Relaxed surfaces of YPdAl (P-62m)

Miller indices refer to the conventional cell with roughly a = 7.1 Å, c = 4.0 Å. A slab's termination, or an adsorbate's site, needn't be the most stable one. Unless it was free, the lattice is the bulk crystal's, which may come from another functional.

A (0001) slab (6 Al, 6 Pd and 6 Y atoms), relaxed in RPBE with the first 9 atoms held:
18
Lattice="7.244 0 0 -3.622 6.2735 0 0 0 21.4305" pbc="T T F"
Pd 0 0 6.508
Y 2.967 0 6.579
Y -1.483 2.569 6.579
Y 2.139 3.704 6.579
Al 5.524 0 8.443
Al 0.86 1.49 8.443
Pd 3.622 2.091 8.443
Pd 0 4.182 8.443
Al -2.762 4.784 8.443
Pd 0 0 10.51
Y 2.986 0 10.479
Y -1.493 2.586 10.479
Y 2.129 3.687 10.479
Al 5.401 0 12.484
Al 0.922 1.596 12.484
Pd 3.622 2.091 12.517
Pd 0 4.182 12.517
Al -2.7 4.677 12.484

A (0001) slab with H added as an adsorbate (6 Al, 1 H, 6 Pd and 6 Y atoms), relaxed in RPBE with the first 9 atoms held:
19
Lattice="7.244 0 0 -3.622 6.2735 0 0 0 21.4305" pbc="T T F"
Al 5.419 0 6.447
Al 0.913 1.581 6.447
Pd 3.622 2.091 6.41
Pd 0 4.182 6.41
Al -2.709 4.693 6.447
Pd 0 0 8.443
Y 3.004 0 8.443
Y -1.502 2.601 8.443
Y 2.12 3.672 8.443
Pd 0 4.182 10.398
Al 5.499 0.021 10.464
Al 0.891 1.501 10.464
Pd 3.622 2.091 10.55
Al 4.477 4.752 10.464
Pd 0 0 12.378
Y -1.425 2.602 12.371
Y 2.081 3.738 12.372
Y -0.655 6.206 12.372
H 0 4.181 13.358

A (0001) slab with H added as an adsorbate (6 Al, 1 H, 6 Pd and 6 Y atoms), relaxed in RPBE with the first 9 atoms held:
19
Lattice="7.244 0 0 -3.622 6.2735 0 0 0 21.4305" pbc="T T F"
Al 5.419 0 6.447
Al 0.913 1.581 6.447
Pd 3.622 2.091 6.41
Pd 0 4.182 6.41
Al -2.709 4.693 6.447
Pd 0 0 8.443
Y 3.004 0 8.443
Y -1.502 2.601 8.443
Y 2.12 3.672 8.443
Al 5.499 0 10.357
Al 0.863 1.503 10.494
Pd 3.604 2.079 10.516
Pd -0.018 4.194 10.516
Al 4.485 4.77 10.494
Y 2.967 0 12.364
Pd 7.137 0 12.419
Y 5.726 2.547 12.356
Y 2.104 3.727 12.356
H 5.499 0 13.217
